Relaxed surfaces of HgZn5Cu2Al2Te10 (C2)

Miller indices refer to the conventional cell with roughly a = 6.1 Å, b = 30.4 Å, c = 6.1 Å, beta = 90.0°. A slab's termination, or an adsorbate's site, needn't be the most stable one. Unless it was free, the lattice is the bulk crystal's, which may come from another functional.

A (150) slab (6 Al, 6 Cu, 3 Hg, 30 Te and 15 Zn atoms), relaxed in r2SCAN+rVV10 with the first 20 atoms held:
60
Lattice="6.0925 0 0 -0.0011 21.5341 0 0 0 25.1914" pbc="T T F"
Cu -0.001 4.274 11.437
Te 1.474 2.17 11.472
Te 1.57 6.309 11.461
Hg -0.001 8.621 11.476
Te 1.62 10.899 11.542
Al -0.001 12.97 11.519
Te 1.538 15.113 11.457
Zn -0.001 17.25 11.492
Te 1.536 19.38 11.494
Zn -0.001 21.515 11.45
Te 4.521 4.296 13.472
Te 4.618 0 13.639
Al 3.046 2.121 13.593
Zn 3.046 6.472 13.638
Zn 3.045 15.081 13.632
Te 4.554 17.249 13.622
Cu 3.045 10.823 13.681
Te 4.553 12.905 13.662
Zn 3.045 19.411 13.656
Te 4.471 8.683 13.755
Te 1.755 10.609 6.903
Te 1.742 15.207 6.924
Te 1.639 2.134 6.994
Te 1.647 6.434 7.044
Te 1.647 19.388 7.075
Zn 0.428 4.299 7.742
Cu 0.508 8.594 7.717
Hg 0.415 12.808 7.684
Zn 0.417 0.042 7.763
Al 0.506 17.197 7.828
Al 3.013 6.487 9.245
Te 4.528 8.633 9.156
Zn 2.928 10.747 9.21
Cu 2.879 15.113 9.242
Zn 2.951 2.223 9.267
Zn 3.08 19.393 9.322
Te 4.514 0.046 9.358
Te 4.549 4.31 9.389
Te 4.524 17.164 9.369
Te 4.414 13.012 9.468
Te 1.488 2.077 15.709
Te 1.483 10.791 15.72
Cu 5.982 0.027 15.845
Te 1.582 6.517 15.83
Te 1.478 15.055 15.75
Zn 0.021 17.228 15.778
Te 1.451 19.466 15.754
Al 6.07 8.595 15.871
Zn 6.006 12.889 15.886
Hg 5.749 4.434 16.024
Al 3.539 19.482 17.274
Zn 3.417 2.219 17.417
Zn 3.481 10.734 17.361
Zn 3.464 15.072 17.365
Cu 3.512 6.437 17.468
Te 4.688 17.288 18.036
Te 4.71 0.025 18.107
Te 4.717 8.598 18.087
Te 4.649 12.945 18.125
Te 4.453 4.305 18.442

A (041) slab (6 Al, 6 Cu, 3 Hg, 30 Te and 15 Zn atoms), relaxed in r2SCAN+rVV10 with the first 24 atoms held:
60
Lattice="6.0949 0 0 -3.0466 19.4941 0 0 0 28.2103" pbc="T T F"
Te 1.482 11.603 11.368
Zn 0 13.778 11.452
Te 1.423 15.992 11.569
Cu 0 18.11 11.886
Te 4.561 0.679 12.123
Zn 3.047 2.823 12.42
Te 4.553 4.977 12.627
Zn 3.047 7.115 12.885
Te 4.535 9.274 13.128
Cu 3.048 11.354 13.393
Te -1.482 13.385 13.593
Hg 3.048 15.691 13.823
Te -1.422 17.956 14.022
Al 0 0.517 14.266
Te 1.533 2.644 14.577
Zn 0 4.785 14.751
Te 1.542 6.9 15.027
Zn 0 9.033 15.252
Te 1.561 11.158 15.481
Al 0 13.268 15.763
Te 1.482 15.411 16.123
Zn 0.001 17.586 16.207
Te 4.47 0.306 16.325
Cu 3.047 2.424 16.641
Te 1.836 16.522 7.181
Te 4.674 1.207 7.708
Te 4.738 5.42 8.135
Cu 0.17 15.074 8.137
Zn 0.469 18.492 8.227
Te -1.048 9.416 8.59
Zn 3.491 3.283 8.669
Cu 3.628 7.401 9.174
Te -1.614 13.983 9.344
Hg 3.341 11.235 9.474
Al 3.038 16.182 9.483
Zn -0.04 1 9.92
Te -1.537 18.318 9.855
Te 1.509 3.093 10.305
Zn -0.095 5.243 10.385
Te 1.617 7.307 10.702
Al 0.028 9.374 10.993
Te 4.599 4.477 16.911
Zn 2.997 6.539 17.23
Te 4.508 8.766 17.343
Zn 3.009 10.895 17.719
Te -1.603 13.109 17.858
Cu 2.921 15.151 18.259
Te -1.576 17.217 18.303
Hg 6.04 0.132 18.69
Te 1.606 2.334 18.725
Zn 0.407 8.651 18.975
Al -0.031 4.425 19.155
Zn 0.446 12.901 19.434
Te 1.642 6.451 19.477
Al 0.429 17.1 19.903
Te 1.65 10.697 19.953
Zn 3.527 2.077 20.422
Te 1.644 14.935 20.507
Te 1.427 19.175 21.033
Te 4.785 4.054 21.323
